Relaxed structures: Fd-3m YNi2(110) on Pnnm CaCl2(110)

3 cells of YNi2(110) on 3 of CaCl2(110), with [1-1-2] along [1-10]; the film is strained by +3.1% and +1.0% in the plane and −1.4% along its normal. The learned potential PET-MAD placed the film on the substrate, for up to three pairs of terminations. DFT then relaxed up to 6 Å on each side of the interface, with the rest of the substrate held and the rest of the film rigid, and the same atoms of each slab alone.

The interface (30 Ca, 60 Cl, 60 Ni and 30 Y atoms), relaxed in r2SCAN+rVV10:
180
Lattice="0 8.9644 0 -12.4273 0 0 0 0 48" pbc="T T F"
Cl -8.287 4.214 7.102
Cl -4.144 4.214 7.102
Cl -0.002 4.214 7.102
Cl -10.357 0.99 8.24
Cl -6.215 0.99 8.24
Cl -2.072 0.99 8.24
Ca -10.358 3.805 8.718
Ca -6.216 3.805 8.718
Ca -2.073 3.805 8.718
Ca -8.287 8.3 8.9
Ca -4.144 8.3 8.9
Ca -0.002 8.3 8.9
Cl -10.356 6.577 9.193
Cl -6.213 6.577 9.193
Cl -2.071 6.577 9.193
Cl -8.286 3.454 10.57
Cl -4.144 3.454 10.57
Cl -0.001 3.454 10.57
Cl -8.285 8.745 11.523
Cl -4.143 8.745 11.523
Cl 0 8.745 11.523
Cl -10.356 5.679 12.994
Cl -6.214 5.679 12.994
Cl -2.071 5.679 12.994
Ca -8.285 3.914 13.274
Ca -4.142 3.914 13.274
Ca 0 3.914 13.274
Ca -10.356 8.396 13.274
Ca -6.214 8.396 13.274
Ca -2.071 8.396 13.274
Cl -10.356 2.15 13.553
Cl -6.214 2.15 13.553
Cl -2.071 2.15 13.553
Cl -8.285 8.192 15.049
Cl -4.142 8.192 15.049
Cl 0 8.192 15.049
Cl -8.285 4.308 15.977
Cl -4.142 4.308 15.977
Cl 0 4.308 15.977
Cl -10.356 1.386 17.472
Cl -6.214 1.386 17.472
Cl -2.071 1.386 17.472
Ca -10.356 4.104 17.752
Ca -6.214 4.104 17.752
Ca -2.071 4.104 17.752
Ca -8.285 8.586 17.752
Ca -4.142 8.586 17.752
Ca 0 8.586 17.752
Cl -10.356 6.821 18.031
Cl -6.214 6.821 18.031
Cl -2.071 6.821 18.031
Cl -8.285 3.899 19.527
Cl -4.142 3.899 19.527
Cl 0 3.899 19.527
Cl -8.285 0.015 20.455
Cl -4.142 0.015 20.455
Cl 0 0.015 20.455
Cl -10.356 6.058 21.95
Cl -6.214 6.058 21.95
Cl -2.071 6.058 21.95
Ca -8.285 4.293 22.23
Ca -4.142 4.293 22.23
Ca 0 4.293 22.23
Ca -10.356 8.775 22.23
Ca -6.214 8.775 22.23
Ca -2.071 8.775 22.23
Cl -10.356 2.528 22.509
Cl -6.214 2.528 22.509
Cl -2.071 2.528 22.509
Cl -4.067 0.08 24.003
Cl -12.408 0.193 23.982
Cl -8.379 8.864 24.013
Cl -0.139 3.843 24.856
Cl -4.13 4.075 24.896
Cl -8.163 3.945 25.029
Ca -2.216 2.06 25.254
Ca -10.304 2.33 25.627
Cl -1.925 8.561 26.515
Cl -10.503 8.666 26.897
Cl -10.633 5.196 27.056
Cl -6.437 0.808 27.159
Cl -5.973 6.376 27.346
Ca -5.989 3.581 27.416
Cl -3.453 2.442 27.587
Cl -12.312 2.362 27.838
Cl -2.193 5.328 27.825
Ca -0.111 7.038 27.841
Ca -8.7 6.854 27.981
Cl -9.035 2.363 28.068
Ca -4.061 8.864 28.134
Y -10.728 4.067 29.627
Y -10.681 0.642 29.713
Y -1.76 3.085 29.785
Y -7.181 0.905 29.916
Y -5.986 6.514 30.155
Ni -6.469 3.661 30.347
Y -2.692 6.315 30.28
Ni -10.609 6.718 30.295
Ni -2.348 0.407 30.426
Ni -4.483 2.063 30.368
Ni -8.465 5.223 30.389
Ni -0.317 8.01 30.412
Ni -8.505 7.578 31.073
Ni -4.511 8.676 31.179
Ni -4.374 4.322 31.315
Ni -0.207 5.72 31.251
Ni -0.295 1.328 31.378
Ni -8.572 2.943 31.368
Ni -8.573 0.679 32.447
Ni -10.64 2.122 32.405
Ni -0.264 3.551 32.426
Ni -6.518 8.097 32.494
Y -5.974 2.044 32.587
Y -2.864 2.11 32.587
Ni -2.299 5.014 32.565
Y -10.182 5.068 32.589
Ni -4.433 6.555 32.565
Y -11.045 8.132 32.572
Y -7.019 5.064 32.696
Y -1.824 8.084 32.696
Ni -8.555 7.36 33.736
Ni -0.24 1.38 33.802
Ni -8.604 2.822 33.797
Ni -4.403 4.334 33.789
Ni -0.272 5.812 33.767
Ni -4.434 8.798 33.766
Y -10.112 0.621 35.03
Y -7.008 0.583 35.03
Ni -2.348 0.599 35.031
Ni -4.413 2.095 35.031
Y -11.15 3.571 35.03
Ni -6.491 3.587 35.031
Y -1.827 3.609 35.03
Ni -8.555 5.083 35.031
Ni -10.633 6.575 35.031
Y -5.969 6.597 35.03
Y -2.866 6.559 35.03
Ni -0.271 8.071 35.031
Ni -0.27 1.358 36.232
Ni -8.568 2.836 36.234
Ni -4.413 4.346 36.232
Ni -0.283 5.824 36.234
Ni -8.555 7.334 36.232
Ni -4.425 8.812 36.234
Ni -8.558 0.603 37.527
Ni -10.632 2.097 37.52
Y -5.989 2.083 37.498
Y -2.843 2.11 37.497
Ni -0.274 3.591 37.527
Y -10.132 5.071 37.498
Y -6.985 5.098 37.497
Ni -2.348 5.085 37.52
Ni -4.416 6.579 37.527
Y -11.128 8.086 37.497
Ni -6.49 8.073 37.52
Y -1.847 8.059 37.498
Ni -0.243 1.397 38.654
Ni -8.594 2.799 38.655
Ni -4.385 4.385 38.654
Ni -0.309 5.787 38.655
Ni -8.528 7.373 38.654
Ni -4.451 8.775 38.655
Ni -2.347 0.603 39.787
Ni -4.417 2.096 39.788
Ni -6.489 3.591 39.787
Ni -8.559 5.084 39.788
Ni -10.632 6.58 39.787
Ni -0.274 8.072 39.788
Y -10.206 0.48 40.284
Y -6.911 0.723 40.288
Y -1.921 3.469 40.284
Y -11.054 3.711 40.288
Y -6.063 6.457 40.284
Y -2.769 6.699 40.288
Ni -0.306 1.312 40.911
Ni -8.526 2.884 40.914
Ni -4.448 4.3 40.911
Ni -0.241 5.872 40.914
Ni -8.591 7.288 40.911
Ni -4.384 8.86 40.914

The strained slab of Fd-3m YNi2(110) alone (60 Ni and 30 Y atoms), relaxed in r2SCAN+rVV10:
90
Lattice="0 8.9644 0 -12.4273 0 0 0 0 24" pbc="T T F"
Y -10.257 0.421 6.545
Y -6.882 0.762 6.546
Y -1.972 3.409 6.545
Y -11.025 3.751 6.546
Y -6.115 6.397 6.545
Y -2.74 6.739 6.546
Ni -2.356 0.592 6.928
Ni -4.427 2.086 6.944
Ni -6.498 3.58 6.928
Ni -8.569 5.074 6.944
Ni -10.641 6.568 6.928
Ni -0.285 8.062 6.944
Ni -0.24 1.415 7.791
Ni -8.614 2.758 7.793
Ni -4.382 4.403 7.791
Ni -0.329 5.746 7.793
Ni -8.525 7.391 7.791
Ni -4.472 8.734 7.793
Ni -8.57 0.593 8.994
Ni -10.641 2.087 8.996
Ni -0.285 3.581 8.994
Ni -2.356 5.075 8.996
Ni -4.427 6.569 8.994
Ni -6.498 8.063 8.996
Y -5.987 2.103 9.162
Y -2.866 2.07 9.161
Y -10.129 5.091 9.162
Y -7.009 5.059 9.161
Y -11.151 8.047 9.161
Y -1.844 8.08 9.162
Ni -0.258 1.369 10.3
Ni -8.597 2.804 10.301
Ni -4.401 4.357 10.3
Ni -0.312 5.793 10.301
Ni -8.543 7.345 10.3
Ni -4.455 8.781 10.301
Y -10.122 0.613 11.555
Y -7.018 0.575 11.555
Ni -2.358 0.591 11.556
Ni -4.423 2.087 11.556
Y -11.161 3.563 11.555
Ni -6.501 3.579 11.556
Y -1.837 3.602 11.555
Ni -8.565 5.075 11.556
Ni -10.643 6.567 11.556
Y -5.979 6.59 11.555
Y -2.876 6.551 11.555
Ni -0.281 8.063 11.556
Ni -0.281 1.35 12.757
Ni -8.578 2.828 12.759
Ni -4.423 4.338 12.757
Ni -0.293 5.816 12.759
Ni -8.565 7.327 12.757
Ni -4.435 8.804 12.759
Ni -10.642 2.089 14.045
Y -5.999 2.075 14.022
Y -2.853 2.102 14.022
Y -10.142 5.064 14.022
Y -6.995 5.09 14.022
Ni -2.358 5.077 14.045
Y -11.138 8.079 14.022
Ni -6.5 8.066 14.045
Y -1.857 8.052 14.022
Ni -8.569 0.595 14.052
Ni -0.284 3.583 14.052
Ni -4.426 6.571 14.052
Ni -0.253 1.389 15.178
Ni -8.604 2.791 15.18
Ni -4.396 4.377 15.178
Ni -0.319 5.779 15.18
Ni -8.538 7.365 15.178
Ni -4.461 8.767 15.18
Ni -2.357 0.596 16.312
Ni -4.427 2.088 16.313
Ni -6.499 3.584 16.312
Ni -8.569 5.076 16.313
Ni -10.642 6.572 16.312
Ni -0.284 8.064 16.313
Y -10.216 0.473 16.809
Y -6.922 0.715 16.813
Y -1.931 3.461 16.809
Y -11.064 3.704 16.813
Y -6.073 6.449 16.809
Y -2.779 6.692 16.813
Ni -0.316 1.304 17.436
Ni -8.536 2.876 17.439
Ni -4.458 4.293 17.436
Ni -0.251 5.864 17.439
Ni -8.601 7.281 17.436
Ni -4.394 8.852 17.439

The interface (30 Ca, 60 Cl, 60 Ni and 30 Y atoms), relaxed in r2SCAN+rVV10:
180
Lattice="0 8.9644 0 -12.4273 0 0 0 0 48" pbc="T T F"
Cl -8.287 4.214 7.299
Cl -4.144 4.214 7.299
Cl -0.002 4.214 7.299
Cl -10.357 0.99 8.437
Cl -6.215 0.99 8.437
Cl -2.072 0.99 8.437
Ca -10.358 3.805 8.914
Ca -6.216 3.805 8.914
Ca -2.073 3.805 8.914
Ca -8.287 8.3 9.097
Ca -4.144 8.3 9.097
Ca -0.002 8.3 9.097
Cl -10.356 6.577 9.39
Cl -6.213 6.577 9.39
Cl -2.071 6.577 9.39
Cl -8.286 3.454 10.767
Cl -4.144 3.454 10.767
Cl -0.001 3.454 10.767
Cl -8.285 8.745 11.72
Cl -4.143 8.745 11.72
Cl 0 8.745 11.72
Cl -10.356 5.679 13.191
Cl -6.214 5.679 13.191
Cl -2.071 5.679 13.191
Ca -8.285 3.914 13.47
Ca -4.142 3.914 13.47
Ca 0 3.914 13.47
Ca -10.356 8.396 13.47
Ca -6.214 8.396 13.47
Ca -2.071 8.396 13.47
Cl -10.356 2.15 13.75
Cl -6.214 2.15 13.75
Cl -2.071 2.15 13.75
Cl -8.285 8.192 15.245
Cl -4.142 8.192 15.245
Cl 0 8.192 15.245
Cl -8.285 4.308 16.174
Cl -4.142 4.308 16.174
Cl 0 4.308 16.174
Cl -10.356 1.386 17.669
Cl -6.214 1.386 17.669
Cl -2.071 1.386 17.669
Ca -10.356 4.104 17.949
Ca -6.214 4.104 17.949
Ca -2.071 4.104 17.949
Ca -8.285 8.586 17.949
Ca -4.142 8.586 17.949
Ca 0 8.586 17.949
Cl -10.356 6.821 18.228
Cl -6.214 6.821 18.228
Cl -2.071 6.821 18.228
Cl -8.285 3.899 19.724
Cl -4.142 3.899 19.724
Cl 0 3.899 19.724
Cl -8.285 0.015 20.652
Cl -4.142 0.015 20.652
Cl 0 0.015 20.652
Cl -10.356 6.058 22.147
Cl -6.214 6.058 22.147
Cl -2.071 6.058 22.147
Ca -8.285 4.293 22.427
Ca -4.142 4.293 22.427
Ca 0 4.293 22.427
Ca -10.356 8.775 22.427
Ca -6.214 8.775 22.427
Ca -2.071 8.775 22.427
Cl -10.356 2.528 22.706
Cl -6.214 2.528 22.706
Cl -2.071 2.528 22.706
Cl -4.107 8.513 24.245
Cl -8.259 8.599 24.243
Cl -0.021 8.556 24.224
Cl -4.2 5.048 24.943
Cl -8.544 4.777 25.049
Cl -12.362 4.76 25.067
Ca -6.329 4.103 26.279
Cl -10.29 1.683 26.433
Cl -5.96 1.42 26.516
Ca -2.157 4.242 26.515
Cl -2.264 1.427 26.799
Ca -10.432 4.385 27.007
Ca -12.31 8.848 26.981
Ca -4.184 8.322 27.167
Cl -1.835 6.835 27.278
Cl -10.166 7.159 27.256
Ca -8.21 0.183 27.408
Cl -6.638 6.822 27.45
Cl -4.402 4.331 28.073
Cl -0.234 3.524 28.194
Cl -8.042 3.502 28.334
Ni -7.511 6.705 29.646
Y -1.856 1.605 29.66
Ni -11.902 0.48 29.87
Ni -7.809 1.9 29.871
Ni -3.603 3.602 29.943
Ni -11.932 4.782 29.885
Ni -3.647 8.097 29.966
Y -10.23 7.302 30.142
Y -6.161 4.392 30.513
Y -1.144 7.236 30.561
Y -5.121 1.185 30.786
Y -9.429 4.154 30.807
Ni -7.774 8.73 30.906
Ni -9.868 1.15 30.966
Ni -5.672 7.242 31.036
Ni -11.897 2.625 31.076
Ni -1.589 4.226 31.069
Ni -3.623 5.779 31.069
Ni -7.858 6.382 31.975
Ni -11.887 5.007 32.146
Ni -11.977 0.343 32.153
Ni -7.792 1.936 32.164
Ni -3.738 3.395 32.183
Ni -3.66 7.947 32.242
Y -1.233 2.491 33.117
Y -9.451 8.538 33.193
Ni -5.77 2.688 33.318
Ni -7.812 4.161 33.269
Ni -9.871 5.643 33.309
Y -2.052 5.627 33.313
Y -5.242 5.652 33.323
Ni -11.96 7.135 33.313
Y -6.309 8.635 33.347
Ni -3.732 1.149 33.392
Y -10.455 2.615 33.379
Ni -1.604 8.585 33.353
Ni -7.817 6.397 34.524
Ni -11.978 0.397 34.575
Ni -7.836 1.931 34.576
Ni -3.688 3.421 34.596
Ni -11.95 4.876 34.569
Ni -3.673 7.896 34.608
Y -2.124 1.149 35.783
Ni -9.891 1.165 35.783
Y -5.228 1.187 35.783
Ni -11.956 2.661 35.783
Y -6.266 4.137 35.783
Y -9.37 4.176 35.783
Ni -1.606 4.153 35.783
Ni -3.671 5.649 35.783
Y -10.409 7.125 35.783
Ni -5.749 7.141 35.783
Y -1.085 7.164 35.783
Ni -7.814 8.637 35.783
Ni -11.98 0.393 37.024
Ni -7.798 1.941 37.018
Ni -3.695 3.381 37.024
Ni -11.94 4.929 37.018
Ni -7.838 6.37 37.024
Ni -3.655 7.918 37.018
Y -10.4 2.642 38.169
Y -1.08 2.682 38.167
Y -2.115 5.63 38.169
Y -5.222 5.67 38.167
Y -6.258 8.618 38.169
Y -9.365 8.658 38.167
Ni -3.674 1.167 38.318
Ni -5.75 2.661 38.312
Ni -7.817 4.155 38.318
Ni -9.892 5.649 38.312
Ni -11.959 7.143 38.318
Ni -1.607 8.637 38.312
Ni -12.021 0.333 39.553
Ni -7.762 1.997 39.552
Ni -3.736 3.321 39.553
Ni -11.904 4.985 39.552
Ni -7.879 6.309 39.553
Ni -3.619 7.973 39.552
Ni -9.892 1.163 40.373
Ni -11.96 2.661 40.355
Ni -1.607 4.151 40.373
Ni -3.676 5.649 40.355
Ni -5.75 7.139 40.373
Ni -7.818 8.637 40.355
Y -5.327 1.044 40.724
Y -2.018 1.285 40.721
Y -9.47 4.032 40.724
Y -6.161 4.273 40.721
Y -1.185 7.02 40.724
Y -10.303 7.261 40.721

The strained slab of Fd-3m YNi2(110) alone (60 Ni and 30 Y atoms), relaxed in r2SCAN+rVV10:
90
Lattice="0 8.9644 0 -12.4273 0 0 0 0 24" pbc="T T F"
Ni -11.953 0.457 6.559
Ni -7.851 1.895 6.558
Ni -3.67 3.446 6.559
Ni -11.995 4.884 6.558
Ni -7.812 6.434 6.56
Ni -3.709 7.874 6.558
Y -5.323 1.078 7.262
Y -2.053 1.279 7.257
Y -9.469 4.061 7.252
Y -6.198 4.266 7.262
Y -1.183 7.053 7.258
Y -10.338 7.252 7.262
Ni -9.902 1.177 7.703
Ni -11.974 2.671 7.704
Ni -1.618 4.165 7.703
Ni -3.689 5.66 7.705
Ni -5.76 7.154 7.704
Ni -7.831 8.648 7.705
Ni -11.999 0.388 8.813
Ni -7.806 1.968 8.812
Ni -3.714 3.376 8.814
Ni -11.948 4.955 8.812
Ni -7.857 6.364 8.814
Ni -3.663 7.944 8.812
Ni -3.689 1.177 9.971
Y -10.397 2.684 10.006
Ni -5.761 2.672 9.973
Y -1.122 2.66 10.007
Ni -7.831 4.166 9.971
Y -5.263 5.649 10.008
Ni -9.903 5.66 9.973
Y -2.112 5.671 10.007
Ni -11.974 7.154 9.971
Y -9.407 8.638 10.008
Ni -1.618 8.648 9.973
Y -6.256 8.658 10.008
Ni -11.984 0.427 11.246
Ni -7.822 1.928 11.244
Ni -3.699 3.415 11.246
Ni -11.965 4.916 11.244
Ni -7.841 6.403 11.246
Ni -3.68 7.904 11.245
Ni -9.905 1.175 12.466
Y -5.241 1.198 12.465
Y -2.137 1.159 12.465
Ni -11.969 2.671 12.466
Y -6.279 4.147 12.465
Y -9.383 4.186 12.465
Ni -1.62 4.163 12.466
Ni -3.684 5.66 12.466
Y -10.422 7.136 12.465
Ni -5.762 7.152 12.466
Y -1.098 7.174 12.465
Ni -7.827 8.648 12.466
Ni -11.993 0.404 13.707
Ni -7.811 1.951 13.7
Ni -3.708 3.392 13.707
Ni -11.953 4.94 13.7
Ni -7.851 6.38 13.707
Ni -3.668 7.928 13.7
Y -1.093 2.692 14.849
Y -5.236 5.68 14.849
Y -9.378 8.668 14.849
Y -10.413 2.652 14.851
Y -2.128 5.64 14.851
Y -6.271 8.628 14.851
Ni -3.688 1.177 15
Ni -5.763 2.671 14.994
Ni -7.83 4.165 15
Ni -9.905 5.659 14.994
Ni -11.972 7.154 15
Ni -1.62 8.647 14.994
Ni -12.034 0.343 16.235
Ni -7.775 2.007 16.235
Ni -3.749 3.331 16.235
Ni -11.918 4.995 16.235
Ni -7.892 6.32 16.235
Ni -3.633 7.984 16.235
Ni -11.974 2.671 17.037
Ni -3.689 5.659 17.037
Ni -7.831 8.647 17.037
Ni -9.905 1.173 17.056
Ni -1.62 4.161 17.056
Ni -5.763 7.149 17.056
Y -5.34 1.054 17.407
Y -2.031 1.295 17.403
Y -9.483 4.042 17.407
Y -6.174 4.283 17.403
Y -1.198 7.03 17.407
Y -10.316 7.271 17.403

The interface (30 Ca, 60 Cl, 60 Ni and 30 Y atoms), relaxed in r2SCAN+rVV10:
180
Lattice="0 8.9644 0 -12.4273 0 0 0 0 48" pbc="T T F"
Cl -8.287 4.214 6.963
Cl -4.144 4.214 6.963
Cl -0.002 4.214 6.963
Cl -10.357 0.99 8.101
Cl -6.215 0.99 8.101
Cl -2.072 0.99 8.101
Ca -10.358 3.805 8.579
Ca -6.216 3.805 8.579
Ca -2.073 3.805 8.579
Ca -8.287 8.3 8.761
Ca -4.144 8.3 8.761
Ca -0.002 8.3 8.761
Cl -10.356 6.577 9.054
Cl -6.213 6.577 9.054
Cl -2.071 6.577 9.054
Cl -8.286 3.454 10.432
Cl -4.144 3.454 10.432
Cl -0.001 3.454 10.432
Cl -8.285 8.745 11.384
Cl -4.143 8.745 11.384
Cl 0 8.745 11.384
Cl -10.356 5.679 12.855
Cl -6.214 5.679 12.855
Cl -2.071 5.679 12.855
Ca -8.285 3.914 13.135
Ca -4.142 3.914 13.135
Ca 0 3.914 13.135
Ca -10.356 8.396 13.135
Ca -6.214 8.396 13.135
Ca -2.071 8.396 13.135
Cl -10.356 2.15 13.415
Cl -6.214 2.15 13.415
Cl -2.071 2.15 13.415
Cl -8.285 8.192 14.91
Cl -4.142 8.192 14.91
Cl 0 8.192 14.91
Cl -8.285 4.308 15.838
Cl -4.142 4.308 15.838
Cl 0 4.308 15.838
Cl -10.356 1.386 17.334
Cl -6.214 1.386 17.334
Cl -2.071 1.386 17.334
Ca -10.356 4.104 17.613
Ca -6.214 4.104 17.613
Ca -2.071 4.104 17.613
Ca -8.285 8.586 17.613
Ca -4.142 8.586 17.613
Ca 0 8.586 17.613
Cl -10.356 6.821 17.893
Cl -6.214 6.821 17.893
Cl -2.071 6.821 17.893
Cl -8.285 3.899 19.388
Cl -4.142 3.899 19.388
Cl 0 3.899 19.388
Cl -8.285 0.015 20.316
Cl -4.142 0.015 20.316
Cl 0 0.015 20.316
Cl -10.356 6.058 21.812
Cl -6.214 6.058 21.812
Cl -2.071 6.058 21.812
Ca -8.285 4.293 22.091
Ca -4.142 4.293 22.091
Ca 0 4.293 22.091
Ca -10.356 8.775 22.091
Ca -6.214 8.775 22.091
Ca -2.071 8.775 22.091
Cl -10.356 2.528 22.371
Cl -6.214 2.528 22.371
Cl -2.071 2.528 22.371
Cl -0.025 8.365 23.828
Cl -4.161 8.514 23.802
Cl -8.278 8.6 23.923
Cl -12.367 4.937 24.648
Cl -4.202 4.584 24.835
Cl -8.076 4.698 24.781
Cl -10.729 1.523 25.821
Ca -1.906 3.604 25.848
Ca -10.294 4.224 26.213
Cl -2.262 0.991 26.349
Ca -8.373 0.244 26.638
Ca -0.039 8.515 26.599
Ca -6.169 4.277 26.807
Cl -5.788 1.381 27.033
Cl -10.209 6.948 27.062
Cl -1.962 6.532 27.2
Cl -6.614 7.048 27.28
Cl -8.464 3.03 27.746
Cl -12.416 3.801 27.857
Ca -4.087 8.209 27.901
Cl -3.454 3.546 28.005
Ni -0.947 7.472 29.169
Ni -9.057 1.196 29.306
Ni -5.003 4.334 29.346
Y -6.574 2.024 29.888
Y -2.381 5.313 29.894
Y -10.7 8.064 29.937
Y -7.411 7.728 30.064
Y -3.198 2.039 30.331
Y -11.572 4.805 30.257
Ni -0.729 0.472 30.499
Ni -6.953 4.891 30.521
Ni -4.853 6.458 30.5
Ni -2.877 8.033 30.501
Ni -11.094 1.876 30.552
Ni -9.041 3.402 30.571
Ni -4.982 8.798 31.312
Ni -0.758 2.72 31.532
Ni -9.059 5.741 31.458
Ni -0.709 7.133 31.473
Ni -8.986 1.063 31.571
Ni -4.87 4.169 31.616
Ni -6.937 0.406 32.673
Ni -4.872 1.919 32.683
Y -7.423 3.348 32.744
Ni -2.796 3.446 32.721
Ni -0.738 4.928 32.663
Ni -11.092 6.403 32.674
Ni -9.009 7.866 32.689
Y -11.566 0.377 32.763
Y -2.28 0.405 32.816
Y -10.545 3.373 32.806
Y -6.458 6.397 32.777
Y -3.292 6.377 32.769
Ni -4.876 8.647 33.927
Ni -8.987 1.136 33.983
Ni -0.738 2.686 33.988
Ni -4.847 4.137 34.008
Ni -9.031 5.649 33.967
Ni -0.724 7.123 33.959
Ni -0.72 0.416 35.209
Ni -11.082 1.912 35.209
Y -6.418 1.89 35.209
Y -3.315 1.928 35.209
Ni -9.004 3.404 35.209
Y -11.6 4.916 35.209
Ni -6.94 4.9 35.209
Y -2.276 4.878 35.209
Ni -4.862 6.392 35.209
Y -10.561 7.866 35.209
Y -7.457 7.904 35.209
Ni -2.797 7.888 35.209
Ni -8.998 1.145 36.4
Ni -4.855 4.133 36.4
Ni -0.713 7.121 36.4
Ni -0.735 2.669 36.454
Ni -9.019 5.657 36.454
Ni -4.877 8.645 36.454
Y -11.579 0.406 37.633
Y -2.291 0.413 37.639
Y -10.576 3.401 37.639
Y -7.437 3.394 37.633
Y -6.434 6.39 37.639
Y -3.294 6.382 37.633
Ni -6.927 0.41 37.719
Ni -4.862 1.897 37.726
Ni -2.785 3.398 37.719
Ni -0.72 4.886 37.726
Ni -11.069 6.386 37.719
Ni -9.005 7.874 37.726
Ni -8.977 1.119 38.806
Ni -4.834 4.107 38.806
Ni -0.692 7.095 38.806
Ni -0.775 2.731 38.987
Ni -9.06 5.719 38.987
Ni -4.918 8.707 38.987
Ni -0.724 0.406 39.887
Ni -11.081 1.911 39.898
Ni -9.009 3.394 39.887
Ni -6.939 4.899 39.898
Ni -4.867 6.383 39.887
Ni -2.796 7.887 39.898
Y -3.211 1.821 40.276
Y -11.495 4.81 40.276
Y -7.353 7.798 40.276
Y -6.546 2.107 40.383
Y -2.404 5.095 40.383
Y -10.688 8.083 40.383
Ni -9.004 1.168 41.054
Ni -4.861 4.156 41.054
Ni -0.719 7.144 41.054

The strained slab of Fd-3m YNi2(110) alone (60 Ni and 30 Y atoms), relaxed in r2SCAN+rVV10:
90
Lattice="0 8.9644 0 -12.4273 0 0 0 0 25.6" pbc="T T F"
Ni -9.014 1.194 6.925
Ni -4.871 4.185 6.924
Ni -0.727 7.17 6.925
Y -6.566 2.143 7.637
Y -2.421 5.124 7.647
Y -10.703 8.108 7.649
Y -3.242 1.87 7.739
Y -11.526 4.857 7.737
Y -7.379 7.853 7.739
Ni -0.734 0.428 8.126
Ni -11.091 1.93 8.116
Ni -9.021 3.417 8.125
Ni -6.95 4.92 8.115
Ni -4.877 6.406 8.126
Ni -2.806 7.906 8.117
Ni -0.778 2.753 9.038
Ni -9.063 5.742 9.038
Ni -4.919 8.73 9.039
Ni -8.996 1.147 9.175
Ni -4.855 4.135 9.175
Ni -0.712 7.122 9.176
Ni -6.936 0.439 10.281
Ni -4.874 1.925 10.276
Ni -2.794 3.427 10.281
Ni -0.732 4.913 10.277
Ni -11.079 6.415 10.281
Ni -9.017 7.901 10.277
Y -11.593 0.437 10.392
Y -2.307 0.438 10.37
Y -10.592 3.427 10.369
Y -7.45 3.421 10.39
Y -6.452 6.413 10.37
Y -3.31 6.413 10.393
Ni -8.999 1.165 11.581
Ni -0.748 2.689 11.562
Ni -4.857 4.153 11.581
Ni -9.033 5.677 11.562
Ni -0.714 7.141 11.581
Ni -4.891 8.666 11.562
Ni -0.726 0.433 12.81
Ni -11.089 1.929 12.81
Y -6.425 1.906 12.81
Y -3.321 1.945 12.81
Ni -9.011 3.421 12.81
Y -11.606 4.933 12.81
Ni -6.946 4.917 12.81
Y -2.283 4.894 12.81
Ni -4.869 6.409 12.81
Y -10.567 7.883 12.81
Y -7.464 7.921 12.81
Ni -2.804 7.905 12.81
Ni -9.004 1.161 14.001
Ni -4.862 4.149 14.001
Ni -0.719 7.137 14.001
Ni -0.741 2.686 14.055
Ni -9.026 5.674 14.055
Ni -4.883 8.662 14.055
Y -11.586 0.422 15.234
Y -2.298 0.43 15.24
Y -10.583 3.418 15.24
Y -7.443 3.411 15.234
Y -6.44 6.406 15.24
Y -3.301 6.399 15.234
Ni -6.934 0.426 15.321
Ni -4.869 1.914 15.327
Ni -2.791 3.414 15.321
Ni -0.727 4.902 15.327
Ni -11.076 6.403 15.321
Ni -9.011 7.89 15.327
Ni -8.983 1.135 16.407
Ni -4.841 4.124 16.407
Ni -0.699 7.112 16.407
Ni -0.782 2.747 16.588
Ni -9.066 5.735 16.588
Ni -4.924 8.723 16.588
Ni -0.731 0.423 17.488
Ni -11.088 1.927 17.499
Ni -9.015 3.411 17.488
Ni -6.945 4.915 17.499
Ni -4.873 6.399 17.488
Ni -2.803 7.903 17.499
Y -3.217 1.838 17.877
Y -11.502 4.826 17.877
Y -7.36 7.814 17.877
Y -6.553 2.123 17.984
Y -2.41 5.111 17.984
Y -10.695 8.1 17.984
Ni -9.01 1.184 18.656
Ni -4.868 4.172 18.656
Ni -0.725 7.16 18.656
